Relaxed structures: amorphous SiO2/HfO2 with an oxide layer of 75% Pr and 25% Be

Each slab has the added oxide between SiO2 below and HfO2 above. Learned potentials melted, quenched and relaxed it. DFT then relaxed only its middle, for up to 12 steps.

A slab (Be2Hf24O107Pr6Si24), relaxed in r2SCAN:
163
Lattice="10.5 0 0 0 10.5 0 0 0 29" pbc="T T F"
O 4.413 2.258 5.263
O 3.94 5.146 5.313
O 2.058 3.404 5.452
O 4.41 7.723 5.567
O 2.868 0.084 5.723
O 1.858 6.798 5.722
O 5.436 10.142 5.654
Si 3.628 3.621 5.797
O 9.622 7.086 5.771
O 7.02 7.79 5.928
Si 4.308 0.776 6.011
O 0.536 1.276 5.96
Si 3.434 6.524 6.049
O 0.703 9.109 6.141
Si 5.616 8.594 6.218
O 10.113 3.799 6.292
Si 0.883 2.815 6.381
O 7.891 5.193 6.401
Si 0.564 7.515 6.399
Si 8.194 6.815 6.522
Si 1.424 10.497 6.46
O 8.135 2.381 7.113
Si 8.693 3.921 7.066
O 3.928 3.719 7.386
O 4.317 1.161 7.603
O 3.536 6.479 7.659
O 5.439 8.671 7.835
O 1.507 2.741 7.897
O 0.491 7.145 7.995
O 1.609 0.13 8.082
O 6.822 0.281 8.131
O 8.406 7.182 8.103
Si 4.563 2.6 8.34
Si 7.302 1.797 8.397
O 6.127 2.892 8.438
O 8.848 4.271 8.626
Si 1.221 1.483 8.884
Si 9.74 7.282 9.041
Si 6.03 9.64 8.985
O 10.194 1.171 9.236
Si 3.125 6.515 9.261
O 2.456 5.037 9.628
O 4.017 2.899 9.811
O 2.228 7.788 9.806
O 7.94 1.804 9.891
O 7.133 8.912 9.938
O 5.109 0.041 10.029
O 10.207 8.458 10.006
O 9.614 6.052 10.145
O 4.475 6.76 10.136
Si 9.008 4.565 10.193
O 1.813 2.087 10.27
Si 2.66 3.588 10.366
Si 9.426 1.81 10.496
O 9.941 3.341 10.788
Si 1.065 8.103 10.937
O 7.693 4.383 11.086
Si 5.366 0.705 11.546
O 5.286 4.81 11.478
O 6.037 2.213 11.617
Si 5.065 6.418 11.612
Si 7.14 8.81 11.564
O 9.64 0.941 11.844
O 0.915 9.546 11.781
O 2.425 3.778 11.927
Si 6.436 3.763 11.918
O 6.329 7.437 11.855
O 1.1 6.912 11.977
O 8.662 8.885 12.212
O 6.422 10.126 12.19
O 4.021 0.765 12.392
Si 9.945 9.935 12.474
Pr 2.076 1.596 12.93
O 4.141 6.556 12.936
O 6.643 3.924 13.514
Pr 2.093 5.524 13.485
O 10.137 10.022 14.045
O 7.486 6.548 14.093
O 2.815 3.033 14.427
Be 6.99 5.191 14.374
O 0.422 6.901 14.861
Pr 8.786 8.121 14.909
O 3.112 8.663 14.867
Pr 5.128 7.472 15.056
Pr 4.982 3.112 15.306
O 6.71 9.052 15.318
O 6.198 5.14 15.709
O 6.922 2.04 15.839
O 3.016 6.041 15.807
Hf 1.812 7.732 15.888
Be 8.139 2.55 16.504
Pr 6.638 10.483 17.035
O 8.466 3.917 17.251
O 8.838 9.183 17.261
O 4.541 1.429 17.366
O 8.788 1.435 17.436
O 1.408 9.236 17.365
O 4.576 9.219 17.397
O 1.324 4.141 17.536
O 4.756 4.064 17.495
O 8.413 6.491 17.494
O 1.392 1.256 17.625
O 4.969 6.613 17.582
Hf 6.614 5.304 17.721
O 1.268 6.635 17.659
Hf 3.104 5.294 17.826
Hf 3.119 0.03 17.927
Hf 10.105 5.219 17.947
Hf 10.222 0.012 17.951
Hf 4.878 2.627 19.03
Hf 8.39 7.929 19.008
O 6.707 9.016 19.017
Hf 8.326 2.596 19.128
Hf 1.382 2.707 19.068
O 6.662 3.827 19.123
Hf 4.946 8.001 19.052
Hf 1.395 7.957 19.193
O 3.109 3.782 19.301
O 10.062 3.8 19.344
O 3.08 9.104 19.408
O 10.184 9.084 19.405
O 6.643 1.352 19.463
O 3.116 6.536 19.48
O 6.686 6.535 19.501
O 10.104 6.503 19.543
O 3.17 1.271 19.555
O 10.12 1.262 19.578
O 1.384 2.431 21.198
O 4.885 2.429 21.196
O 8.386 2.429 21.196
O 1.384 7.681 21.206
O 4.884 7.679 21.2
O 8.389 7.678 21.203
O 1.387 5.155 21.398
O 4.885 5.155 21.396
O 8.388 5.153 21.396
O 1.387 10.404 21.395
O 4.887 10.403 21.393
O 8.391 10.402 21.395
Hf 3.137 1.018 21.681
Hf 6.639 1.016 21.68
Hf 10.138 1.018 21.682
Hf 3.136 6.27 21.689
Hf 6.638 6.267 21.687
Hf 10.137 6.269 21.69
Hf 1.386 3.682 22.784
Hf 4.886 3.679 22.782
Hf 8.387 3.679 22.782
Hf 1.387 8.934 22.788
Hf 4.887 8.932 22.784
Hf 8.389 8.931 22.786
O 6.637 2.387 23.15
O 3.139 2.387 23.151
O 10.134 2.386 23.155
O 3.135 4.828 23.212
O 6.637 4.828 23.209
O 10.137 4.827 23.212
O 3.142 7.638 23.16
O 6.634 7.639 23.155
O 10.135 7.636 23.164
O 3.136 10.08 23.208
O 6.639 10.08 23.207
O 10.139 10.078 23.211

A slab (Be2Hf24O107Pr6Si24), relaxed in r2SCAN:
163
Lattice="10.5 0 0 0 10.5 0 0 0 29" pbc="T T F"
O 0.461 9.756 5.213
O 0.655 1.933 5.318
O 9.621 7.134 5.408
O 3.019 0.403 5.645
O 9.746 4.379 5.712
Si 1.363 0.512 5.822
Si 9.87 8.713 5.906
O 8.379 9.39 5.896
Si 10.28 2.947 6.303
O 5.738 10.232 6.325
Si 9.252 5.818 6.355
Si 4.124 10.233 6.703
O 8.962 2.128 6.841
O 7.651 5.815 6.761
O 4.944 6.432 6.839
O 3.642 8.702 6.763
Si 7.14 9.61 6.953
O 2.16 6.698 7.302
O 1.25 0.537 7.438
O 0.056 8.493 7.359
Si 3.674 7.267 7.474
O 0.745 3.134 7.618
Si 6.43 6.566 7.553
O 6.796 8.162 7.616
O 10.139 5.967 7.712
Si 0.728 7.141 7.954
O 7.773 0.113 8.066
O 4.055 0.388 8.196
Si 8.644 1.46 8.293
Si 0.999 1.764 8.475
O 10.066 1.266 9.089
O 7.91 2.614 9.135
O 6.143 5.999 9.075
O 3.961 7.389 9.069
O 2.291 1.866 9.438
O 0.76 7.531 9.546
Si 3.538 0.817 9.679
Si 4.867 6.44 10.025
O 4.76 1.445 10.531
Si 8.196 3.142 10.634
O 8.897 4.628 10.624
O 3.852 5.313 10.616
O 2.957 10.093 10.601
O 9.205 9.045 10.725
Si 0.018 8.083 10.864
O 7.145 0.331 10.993
O 5.591 7.349 11.139
O 1.109 4.828 11.205
O 6.75 2.943 11.324
O 9.313 2.314 11.446
Si 6.056 1.475 11.512
Si 10.085 5.17 11.593
O 0.916 0.741 11.668
O 9.993 6.805 11.727
Si 8.14 9.793 11.746
Si 2.704 4.939 11.768
O 1.107 8.695 11.931
Si 2.019 10.081 11.936
Si 10.124 1.346 12.434
O 3.018 3.518 12.409
Si 6.328 7.391 12.583
O 7.236 8.757 12.598
O 9.073 0.123 12.815
O 2.705 6.167 12.833
O 7.445 6.21 12.762
O 5.752 1.191 13.074
O 9.619 4.819 13.152
O 2.754 10.289 13.354
O 0.219 2.144 13.671
Si 8.043 5.069 13.721
O 5.202 7.179 13.693
O 7.255 3.703 13.839
Be 3.788 6.652 13.788
Pr 2.726 2.165 14.15
Pr 0.105 7.302 14.263
Hf 6.337 0.677 14.948
O 3.631 4.229 15.221
O 5.557 9.518 15.216
O 8.324 5.478 15.276
O 3.26 6.829 15.288
O 1.1 5.311 15.37
Pr 9.913 3.354 15.467
O 9.062 8.273 15.566
O 1.011 8.919 15.552
Pr 3.307 9.24 15.624
Pr 5.922 3.892 15.711
O 4.822 1.694 15.766
Si 2.659 5.375 15.782
O 7.891 1.766 15.874
O 1.289 2.094 16.01
Be 10.165 9.085 16.392
Pr 8.144 6.864 17.285
O 6.029 5.453 17.431
O 9.874 0.145 17.485
O 2.805 5.469 17.46
O 2.99 0.175 17.552
O 6.408 0.296 17.704
O 10.137 5.471 17.685
O 6.357 2.842 17.809
O 9.852 2.758 17.787
O 2.928 7.987 17.812
O 6.118 8.079 17.775
O 10.232 8.141 17.776
Hf 1.187 1.524 17.924
O 2.991 2.705 17.905
Hf 8.14 1.458 17.967
Hf 4.67 1.459 18.072
Hf 1.146 6.718 18.225
Hf 4.63 6.788 18.18
Hf 6.408 4.197 19.315
Hf 9.842 4.189 19.285
O 8.088 5.254 19.26
Hf 2.896 9.422 19.32
Hf 6.454 9.382 19.284
Hf 9.875 9.422 19.313
O 1.172 0.022 19.406
Hf 2.893 4.052 19.359
O 4.635 0.019 19.518
O 8.19 0.086 19.478
O 4.572 5.295 19.531
O 1.234 5.294 19.626
O 1.134 2.755 19.685
O 8.131 2.76 19.716
O 8.17 8.099 19.671
O 4.679 2.736 19.774
O 1.199 7.993 19.812
O 4.622 7.993 19.809
O 2.902 3.909 21.424
O 6.404 3.91 21.425
O 9.905 3.908 21.427
O 2.905 9.159 21.422
O 6.407 9.161 21.421
O 9.907 9.16 21.421
O 2.904 1.382 21.617
O 6.406 1.384 21.619
O 9.904 1.381 21.621
O 2.905 6.632 21.62
O 6.402 6.632 21.619
O 9.902 6.632 21.621
Hf 1.154 2.496 21.909
Hf 4.655 2.497 21.906
Hf 8.156 2.497 21.91
Hf 1.153 7.746 21.905
Hf 4.654 7.747 21.906
Hf 8.152 7.746 21.907
Hf 2.904 5.16 23.009
Hf 6.402 5.16 23.009
Hf 9.903 5.16 23.011
Hf 2.904 10.41 23.007
Hf 6.405 10.411 23.007
Hf 9.904 10.408 23.008
O 1.155 1.055 23.434
O 4.654 1.056 23.431
O 8.153 1.057 23.436
O 1.154 3.864 23.381
O 4.653 3.863 23.379
O 8.155 3.865 23.382
O 1.154 6.306 23.432
O 4.654 6.306 23.434
O 8.15 6.306 23.435
O 1.153 9.114 23.376
O 4.656 9.116 23.377
O 8.154 9.115 23.378

A slab (Be2Hf24O107Pr6Si24), relaxed in r2SCAN:
163
Lattice="10.5 0 0 0 10.5 0 0 0 29" pbc="T T F"
O 3.448 8.718 5.134
O 0.634 7.739 5.289
O 6.03 9.548 5.264
O 8.596 8.468 5.622
O 4.009 0.845 5.73
Si 4.506 9.771 5.845
O 7.993 0.663 5.895
Si 2.166 7.961 5.86
O 9.42 3.087 6.014
Si 7.485 9.611 6.037
O 9.349 5.873 6.105
O 2.666 6.396 6.086
O 3.148 3.468 6.198
Si 9.773 7.464 6.178
O 10.472 0.589 6.28
Si 9.185 1.55 6.573
Si 3.411 1.947 6.793
Si 9.834 4.478 6.819
Si 2.521 4.906 6.794
O 0.948 4.583 6.968
O 1.863 9.152 6.974
Si 1.078 0.036 7.336
O 4.611 9.432 7.443
O 2.069 1.305 7.451
O 7.209 9.273 7.599
O 10.144 7.732 7.755
O 4.399 2.02 8.09
O 8.902 1.745 8.174
O 3.348 5.159 8.151
O 9.188 4.302 8.308
Si 5.838 8.989 8.397
O 0.243 10.16 8.675
O 5.655 7.423 8.786
Si 10.164 8.668 9.076
Si 9.288 2.965 9.221
Si 4.421 2.078 9.684
O 5.957 9.88 9.749
Si 3.345 4.862 9.769
O 8.694 8.711 9.783
O 0.285 3.026 9.865
O 5.91 2.538 10.04
O 0.591 7.843 10.127
O 3.498 3.299 10.152
O 3.911 0.715 10.441
Si 5.275 7.19 10.354
O 8.336 3.083 10.517
O 1.917 5.085 10.476
O 4.522 5.766 10.463
O 4.211 8.373 10.8
Si 4.776 9.907 10.882
Si 0.723 4.082 11.053
Si 6.895 2.937 11.245
O 10.157 5.37 11.163
O 6.702 7.416 11.166
Si 8.093 8.303 11.235
Si 0.204 6.915 11.396
O 9.234 7.407 11.986
O 6.921 1.635 12.189
O 6.58 4.199 12.178
O 8.011 9.619 12.15
O 5.307 10.064 12.386
O 0.7 3.419 12.491
O 1.375 7.093 12.467
Si 6.041 0.76 13.182
Pr 8.601 5.057 13.275
Si 8.576 10.004 13.639
O 9.957 0.294 13.727
O 3.042 5.447 13.818
Si 1.795 6.43 13.928
O 4.905 1.611 13.962
Pr 5.117 4.66 14.245
O 7.172 0.232 14.271
O 0.351 5.795 14.386
O 6.936 6.06 14.444
O 8.457 3.172 14.494
Pr 0.351 2.416 14.642
O 8.733 8.698 14.567
O 3.399 9.829 14.758
O 2.132 7.651 14.97
Si 3.832 0.842 15.114
O 2.529 1.767 15.171
Be 3.533 8.394 15.298
Pr 0.298 9.117 15.596
Be 10.437 5.702 15.89
Pr 7.12 7.728 16.028
Pr 7.339 2.042 16.115
O 4.689 7.697 16.07
O 4.942 0.746 16.304
O 5.545 3.801 16.316
O 10.382 4.207 16.297
O 9.653 0.768 16.388
O 9.815 7.008 16.488
O 6.457 6.409 17.86
O 8.71 9.017 17.991
O 6.032 9.245 18.049
O 0.716 9.265 18.004
O 3.432 9.275 17.983
O 3.567 2.21 18.087
O 3.854 5.62 18.12
O 6.113 2.026 18.182
O 0.815 2.135 18.16
Hf 4.785 3.787 18.196
O 0.973 5.772 18.213
Hf 4.632 7.546 18.171
Hf 4.668 0.4 18.329
Hf 10.292 3.966 18.251
Hf 9.994 0.484 18.353
O 8.71 2.602 18.35
Hf 9.942 7.334 18.557
O 8.933 5.4 18.758
Hf 7.217 5.934 19.636
Hf 2.096 9.234 19.602
Hf 7.35 9.191 19.594
O 8.501 0.421 19.736
Hf 7.312 2.074 19.717
Hf 2.191 2.194 19.662
Hf 2.332 5.667 19.66
O 3.238 7.497 19.745
O 3.269 0.441 19.88
O 3.361 3.908 19.896
O 6.253 4.032 19.864
O 8.475 7.519 19.994
O 0.735 0.44 20.097
O 5.985 0.437 20.104
O 0.776 3.943 20.105
O 5.901 7.532 20.088
O 0.729 7.58 20.117
O 1.89 2.247 21.768
O 7.14 2.237 21.769
O 1.892 5.736 21.763
O 7.141 5.739 21.766
O 1.892 9.239 21.767
O 7.142 9.233 21.768
O 4.614 2.237 21.962
O 9.863 2.242 21.959
O 4.616 5.737 21.959
O 9.866 5.739 21.956
O 4.616 9.236 21.959
O 9.868 9.242 21.962
Hf 0.483 3.991 22.249
Hf 0.483 7.488 22.247
Hf 0.48 0.492 22.252
Hf 5.731 0.486 22.253
Hf 5.731 3.988 22.252
Hf 5.734 7.486 22.252
Hf 3.147 5.736 23.348
Hf 8.399 5.737 23.349
Hf 3.147 9.235 23.35
Hf 3.146 2.238 23.35
Hf 8.396 2.239 23.352
Hf 8.398 9.237 23.351
O 1.854 0.494 23.721
O 7.103 0.488 23.722
O 1.855 3.994 23.725
O 7.106 3.991 23.722
O 1.856 7.488 23.719
O 7.106 7.488 23.726
O 4.294 0.485 23.775
O 9.544 0.49 23.777
O 4.296 3.987 23.776
O 9.547 3.989 23.775
O 4.296 7.486 23.776
O 9.548 7.487 23.772

A slab (Be2Hf24O107Pr6Si24), relaxed in r2SCAN:
163
Lattice="10.5 0 0 0 10.5 0 0 0 29" pbc="T T F"
O 6.463 9.793 5.228
O 0.962 0.732 5.281
O 8.982 10.395 5.288
O 3.79 0.089 5.509
O 9.45 2.54 5.529
O 8.366 7.775 5.465
O 7.145 3.904 5.608
O 9.337 5.275 5.838
Si 7.912 9.303 5.806
Si 9.97 1.032 5.889
O 4.889 5.607 5.912
O 4.597 8.189 5.956
Si 2.286 0.317 6.145
Si 5.062 9.721 6.066
O 4.737 3.018 6.152
Si 8.681 3.822 6.176
Si 5.747 4.28 6.343
Si 9.066 6.73 6.52
Si 4.341 6.861 6.816
O 0.046 7.358 6.85
O 1.889 9.407 6.857
O 2.49 1.681 7.019
O 2.732 6.909 7.162
Si 3.699 2.698 7.341
Si 1.471 7.931 7.414
O 7.829 9.237 7.44
O 9.979 0.842 7.505
O 5.452 10.163 7.605
O 8.748 3.639 7.796
O 8.011 6.479 7.78
O 3.157 4.156 7.882
O 6.177 4.528 7.894
O 5.326 6.929 8.126
O 0.675 4.201 8.52
Si 6.609 5.971 8.501
Si 6.807 9.943 8.495
O 4.516 2.015 8.56
O 7.784 0.661 9.019
Si 9.417 0.752 9.008
O 1.384 8.254 8.985
Si 9.734 3.689 9.076
Si 2.151 4.218 9.193
O 9.809 2.156 9.698
O 6.147 9.449 9.908
O 10.038 9.983 9.853
Si 4.24 2.42 10.107
O 2.659 2.934 10.105
O 6.714 5.834 10.083
O 9.254 4.658 10.227
O 2.1 5.542 10.15
Si 0.685 8.898 10.28
O 5.051 3.746 10.563
O 4.725 1.108 10.951
O 0.206 7.504 11.03
Si 6.126 4.789 11.177
Si 5.439 10.142 11.238
Si 1.395 6.382 11.348
O 1.747 9.59 11.295
Be 8.801 4.058 11.517
O 7.294 3.843 11.839
O 4.318 9.114 11.825
O 2.541 7.23 12.107
O 9.777 3.157 12.354
O 0.658 5.418 12.437
O 5.595 5.711 12.389
Si 2.785 8.841 12.357
O 6.571 10.234 12.386
Pr 7.956 1.572 12.999
Si 0.502 3.892 13.115
O 1.931 3.166 13.176
O 7.956 6.005 13.748
Pr 6.634 7.855 13.75
O 2.572 9.203 13.886
O 4.425 3.746 14.083
Hf 6.167 4.724 14.102
O 7.172 3.044 14.532
Si 2.983 3.162 14.487
Pr 9.974 6.762 14.452
O 8.617 8.624 14.479
O 10.454 4.298 14.566
O 8.742 0.713 14.861
O 3.039 1.674 15.059
Be 9.316 9.822 15.228
O 5.745 6.238 15.288
O 2.3 4.201 15.558
Pr 2.318 10.317 15.98
O 0.052 9.54 16.144
Si 0.779 4.207 16.173
O 0.075 2.729 16.432
O 0.125 5.74 16.401
Pr 8.183 2.373 16.472
O 6.58 3.797 17.663
Pr 5.25 6.04 17.676
O 6.517 0.799 17.906
O 6.536 8.077 17.888
O 3.869 8.15 17.893
O 1.266 0.705 18.028
O 3.945 0.686 17.98
O 1.252 4.251 17.954
O 9.219 0.835 18.091
O 3.972 4.015 18.065
O 1.211 7.748 18.068
O 9.216 7.715 18.108
O 9.203 4.118 18.165
Hf 10.488 9.431 18.318
Hf 5.228 2.442 18.444
Hf 0.121 2.448 18.523
Hf 0.01 6.07 18.453
Hf 5.317 9.559 18.47
O 6.772 5.951 19.446
Hf 7.799 7.744 19.534
Hf 2.625 0.701 19.627
Hf 7.877 0.742 19.642
Hf 7.814 4.242 19.588
Hf 2.702 4.307 19.586
Hf 2.656 7.751 19.552
O 1.474 5.972 19.833
O 1.477 9.494 19.817
O 1.576 2.511 19.87
O 6.709 2.488 19.868
O 3.961 6.042 19.933
O 6.702 9.552 19.935
O 9.235 9.522 19.99
O 4.048 2.41 20.085
O 9.271 2.437 20.097
O 9.213 5.978 20.063
O 4.019 9.521 20.076
O 2.85 0.742 21.726
O 8.104 0.747 21.712
O 2.851 4.231 21.733
O 8.104 4.243 21.712
O 2.853 7.729 21.726
O 8.106 7.741 21.71
O 0.128 0.743 21.922
O 5.374 0.743 21.91
O 0.129 4.242 21.925
O 5.376 4.241 21.916
O 0.132 7.744 21.917
O 5.377 7.739 21.906
Hf 4.256 2.491 22.212
Hf 9.513 2.494 22.204
Hf 4.259 5.989 22.211
Hf 9.514 5.993 22.2
Hf 4.261 9.49 22.203
Hf 9.516 9.493 22.201
Hf 1.596 0.739 23.313
Hf 6.844 0.744 23.295
Hf 1.594 4.238 23.317
Hf 6.848 4.244 23.297
Hf 1.596 7.739 23.311
Hf 6.847 7.743 23.292
O 0.444 2.491 23.741
O 2.887 2.484 23.69
O 5.696 2.493 23.731
O 8.135 2.497 23.669
O 0.443 5.994 23.737
O 2.886 5.988 23.685
O 5.696 5.997 23.731
O 8.136 5.997 23.664
O 0.445 9.491 23.738
O 2.888 9.485 23.674
O 5.696 9.493 23.725
O 8.135 9.494 23.662

A slab (Be2Hf24O107Pr6Si24), relaxed in r2SCAN:
163
Lattice="10.5 0 0 0 10.5 0 0 0 29" pbc="T T F"
O 3.967 4.629 5.109
O 3.258 1.998 5.344
O 1.226 3.705 5.4
O 4.621 7.228 5.441
Si 2.859 3.557 5.703
O 6.643 5.344 5.771
Si 5.016 5.669 5.856
O 6.356 9.007 6.106
O 9.648 1.973 6.172
O 9.304 4.615 6.152
O 8.404 7.239 6.209
O 3.869 9.921 6.16
O 8.76 9.915 6.333
Si 10.417 3.417 6.382
Si 4.815 8.59 6.375
Si 8.084 5.656 6.536
Si 3.644 0.997 6.59
Si 7.81 8.662 6.738
Si 8.967 0.831 7.121
O 5.014 1.647 7.179
O 2.965 3.715 7.315
O 4.716 5.544 7.433
O 2.458 1.23 7.733
O 7.546 1.38 7.679
O 0.539 3.223 7.901
O 4.599 8.04 7.905
O 2.336 6.853 8.089
O 8.011 5.58 8.165
Si 6.07 1.26 8.326
Si 2.073 2.758 8.267
Si 3.93 6.607 8.331
O 9.85 0.458 8.415
O 7.625 8.585 8.371
O 5.637 10.237 8.695
O 10.43 6.488 8.889
O 0.984 8.976 8.98
Si 1.234 7.389 9.153
Si 9.022 5.847 9.435
Si 6.573 9.156 9.458
Si 0.417 10.409 9.501
O 5.956 2.164 9.639
O 2.377 3.331 9.727
O 4.045 6.005 9.827
O 1.803 0.717 9.938
O 5.711 8.027 10.242
O 9.23 4.51 10.348
O 8.41 6.936 10.508
O 1.821 7.113 10.665
O 7.313 9.991 10.659
O 10.383 0.109 11.069
Si 3.118 6.264 11.121
Si 5.844 2.671 11.176
Si 2.736 3.319 11.286
O 6.906 3.874 11.296
Si 1.382 0.74 11.537
O 4.275 2.899 11.456
Si 8.468 4.078 11.76
Si 5.433 7.932 11.836
O 2.687 4.874 11.853
O 1.684 2.309 12.015
Si 8.26 6.928 12.12
Si 6.677 10.409 12.097
O 6.244 1.454 12.205
O 4.098 7.058 12.17
O 5.36 9.463 12.38
O 6.712 7.232 12.54
O 9.044 2.886 12.617
O 2.103 10.307 12.583
O 8.589 5.455 12.713
O 9.24 8.006 12.836
O 7.73 10.147 13.258
O 5.585 3.97 13.648
Si 8.876 9.201 13.91
O 10.041 10.247 14.272
Hf 4.179 5.031 14.398
O 2.656 3.915 14.59
Pr 9.339 2.063 14.732
Pr 1.816 10.291 14.795
O 3.468 6.896 14.958
Pr 5.794 2.379 15.249
Be 2.419 2.541 15.157
O 8.299 8.389 15.194
O 3.554 1.435 15.418
O 1.021 2.009 15.529
O 7.561 0.992 15.696
O 7.982 3.921 15.924
O 0.515 5.525 15.93
Pr 8.899 6.174 15.88
O 1.104 8.486 16.05
O 4.807 4.422 16.186
Hf 2.068 6.74 16.24
Be 3.57 1.108 16.965
Pr 7.534 9.706 17.062
O 5.112 0.329 17.417
Pr 0.83 3.792 17.636
O 2.537 10.447 17.584
O 2.732 5.311 17.666
O 9.683 7.726 17.746
O 9.692 10.396 17.713
O 2.992 2.463 17.793
O 9.412 2.456 17.827
O 5.974 2.663 17.811
Hf 7.775 3.679 17.936
O 5.775 8.116 17.87
O 2.594 7.851 17.974
O 9.058 5.21 18.125
Hf 0.678 9.154 18.053
Hf 4.444 4.113 18.173
Hf 4.152 9.249 18.323
O 6.361 5.172 18.371
O 7.575 0.243 19.251
Hf 9.472 1.178 19.353
Hf 5.898 1.355 19.417
Hf 9.641 6.644 19.426
Hf 5.944 6.801 19.427
Hf 2.444 1.329 19.492
O 0.811 5.418 19.458
Hf 2.505 6.461 19.499
O 0.826 0.095 19.583
O 4.254 5.477 19.684
O 4.199 0.139 19.791
O 0.841 2.611 19.82
O 0.758 7.962 19.848
O 7.725 2.726 19.864
O 4.317 2.754 19.911
O 7.784 7.52 19.884
O 4.23 7.977 19.953
O 2.518 1.51 21.558
O 6.014 1.512 21.556
O 9.513 1.51 21.553
O 2.517 6.761 21.557
O 6.01 6.761 21.558
O 9.515 6.76 21.554
O 2.518 4.037 21.749
O 9.517 4.035 21.749
O 2.518 9.287 21.75
O 6.013 9.289 21.748
O 9.515 9.287 21.749
O 6.012 4.038 21.751
Hf 0.767 2.921 22.037
Hf 4.265 2.92 22.041
Hf 7.764 2.922 22.038
Hf 0.765 8.173 22.035
Hf 4.266 8.17 22.039
Hf 7.764 8.173 22.038
Hf 2.518 0.256 23.141
Hf 6.016 0.258 23.14
Hf 9.516 0.26 23.138
Hf 2.517 5.507 23.14
Hf 6.014 5.506 23.142
Hf 9.517 5.507 23.137
O 0.762 1.553 23.511
O 4.269 1.551 23.517
O 7.768 1.551 23.513
O 0.763 6.801 23.507
O 4.265 6.8 23.515
O 7.767 6.798 23.508
O 0.768 4.359 23.564
O 4.264 4.357 23.572
O 7.765 4.357 23.564
O 0.768 9.611 23.562
O 4.266 9.608 23.567
O 7.764 9.609 23.564

A slab (Be2Hf24O107Pr6Si24), relaxed in r2SCAN:
163
Lattice="10.5 0 0 0 10.5 0 0 0 29" pbc="T T F"
O 2.502 4.258 5.017
O 5.231 5.897 5.24
O 10.445 3.09 5.436
Si 3.899 4.96 5.667
O 7.493 2.953 5.861
O 7.966 6.501 5.896
Si 1.437 3.488 6.03
O 4.702 3.563 5.995
Si 9.06 3.06 6.376
Si 6.396 6.218 6.383
O 0.376 6.528 6.409
O 3.147 6.063 6.64
O 2.119 2.193 6.695
Si 6.14 3.351 6.744
Si 9.309 6.097 6.779
O 9.16 4.525 7.021
O 5.918 7.503 7.239
O 6.425 4.864 7.321
Si 1.668 5.991 7.33
O 9.197 1.808 7.41
O 1.319 4.409 7.39
O 5.834 2.175 7.813
O 5.696 10.062 7.978
O 3.481 0.656 8.059
Si 2.323 1.757 8.247
O 9.209 6.753 8.227
Si 6.169 8.598 8.399
Si 5.029 0.92 8.478
O 7.749 8.847 8.59
O 0.892 1.212 8.769
O 1.892 6.64 8.809
Si 9.854 1.72 8.892
Si 8.527 7.62 9.374
O 2.97 2.627 9.511
Pr 2.845 8.471 9.617
O 9.056 0.565 9.663
O 5.251 8.133 9.664
O 9.916 3.082 9.791
O 4.99 1.113 10.13
O 9.732 8.427 10.106
O 7.456 6.805 10.222
Be 5.951 6.848 10.422
Si 3.612 1.807 10.798
Si 9.309 9.868 10.753
O 2.67 0.48 11.096
O 0.908 4.897 11.08
O 4.983 5.938 11.117
Si 0.092 3.514 11.224
O 2.342 7.409 11.333
O 0.193 10.268 11.486
O 1.088 2.312 11.7
O 8.035 9.701 11.663
Si 1.62 6.112 11.929
Si 1.316 0.744 12.036
O 7.224 2.385 12.186
O 3.996 2.5 12.196
O 9.522 3.589 12.439
Pr 6.329 0.359 12.48
Si 4.444 5.795 12.599
O 0.392 6.793 12.72
O 2.845 5.419 12.763
O 4.241 9.927 13.129
Si 8.379 2.709 13.202
O 5.178 4.563 13.39
O 4.779 7.17 13.398
O 1.407 0.436 13.602
Si 4.524 3.13 13.694
O 8.829 1.339 14.042
Si 4.736 8.661 14.001
Si 10.286 7.202 14.128
O 8.969 6.177 14.23
O 5.434 1.939 14.316
O 9.618 8.662 14.344
O 6.277 9.022 14.419
O 7.905 3.688 14.496
O 3.321 3.279 14.811
Hf 10.238 10.489 15.019
O 10.373 3.965 15.144
Si 8.982 4.773 15.055
Pr 3.175 0.641 15.237
O 3.683 8.675 15.232
O 0.862 6.929 15.275
Pr 7.357 7.546 15.837
O 0.812 1.594 15.899
Be 2.834 4.344 15.873
Pr 7.139 1.593 16.249
O 1.211 9.557 16.252
Si 0.41 3.056 16.392
Hf 2.325 7.733 16.38
O 8.976 0.06 16.544
O 5.124 0.432 16.542
O 8.603 5.365 16.496
O 3.065 5.762 16.496
O 5.946 5.918 16.493
O 1.725 3.811 16.916
O 9.829 3.065 17.621
O 6.889 8.582 17.892
O 3.712 8.662 17.915
O 7.146 3.458 17.998
O 3.936 3.61 18.103
Hf 5.56 4.935 18.067
O 1.533 7.165 18.163
Hf 5.29 9.953 18.239
Hf 8.782 4.95 18.426
Hf 2.35 5.144 18.477
Pr 10.449 10.233 18.514
O 6.832 0.817 18.55
O 9.165 6.931 18.737
O 1.437 1.43 18.982
O 0.264 4.979 19.047
O 4.174 6.071 18.997
O 7.001 5.838 19.227
O 4.18 0.571 19.425
Hf 7.406 7.788 19.637
O 9.241 1.351 19.69
Hf 7.355 2.272 19.731
Hf 3.682 2.386 19.705
Hf 0.204 2.796 19.664
Hf 3.454 7.79 19.736
Hf 0.398 7.102 19.888
O 5.442 8.65 20.135
O 5.496 3.285 20.197
O 2.088 3.632 20.183
O 8.798 3.793 20.195
O 1.683 8.841 20.156
O 9.056 8.877 20.215
O 2.107 6.23 20.343
O 0.201 2.438 21.857
O 3.698 2.438 21.857
O 7.2 2.44 21.856
O 0.202 7.688 21.859
O 3.699 7.688 21.86
O 7.203 7.689 21.859
O 0.206 4.965 22.054
O 3.705 4.965 22.053
O 7.206 4.967 22.051
O 0.205 10.214 22.053
O 3.704 10.214 22.053
O 7.205 10.215 22.05
Hf 1.955 3.85 22.343
Hf 5.455 3.851 22.341
Hf 8.955 3.852 22.341
Hf 1.954 9.1 22.345
Hf 5.454 9.102 22.342
Hf 8.954 9.101 22.343
Hf 0.205 1.187 23.441
Hf 3.705 1.187 23.442
Hf 7.205 1.188 23.44
Hf 0.207 6.436 23.444
Hf 3.707 6.435 23.444
Hf 7.206 6.436 23.443
O 1.951 2.48 23.816
O 5.452 2.481 23.812
O 8.952 2.481 23.812
O 1.952 7.73 23.819
O 5.452 7.731 23.815
O 8.954 7.731 23.817
O 1.955 0.039 23.867
O 5.456 0.04 23.866
O 8.955 0.039 23.867
O 1.957 5.288 23.868
O 5.457 5.289 23.867
O 8.956 5.29 23.867
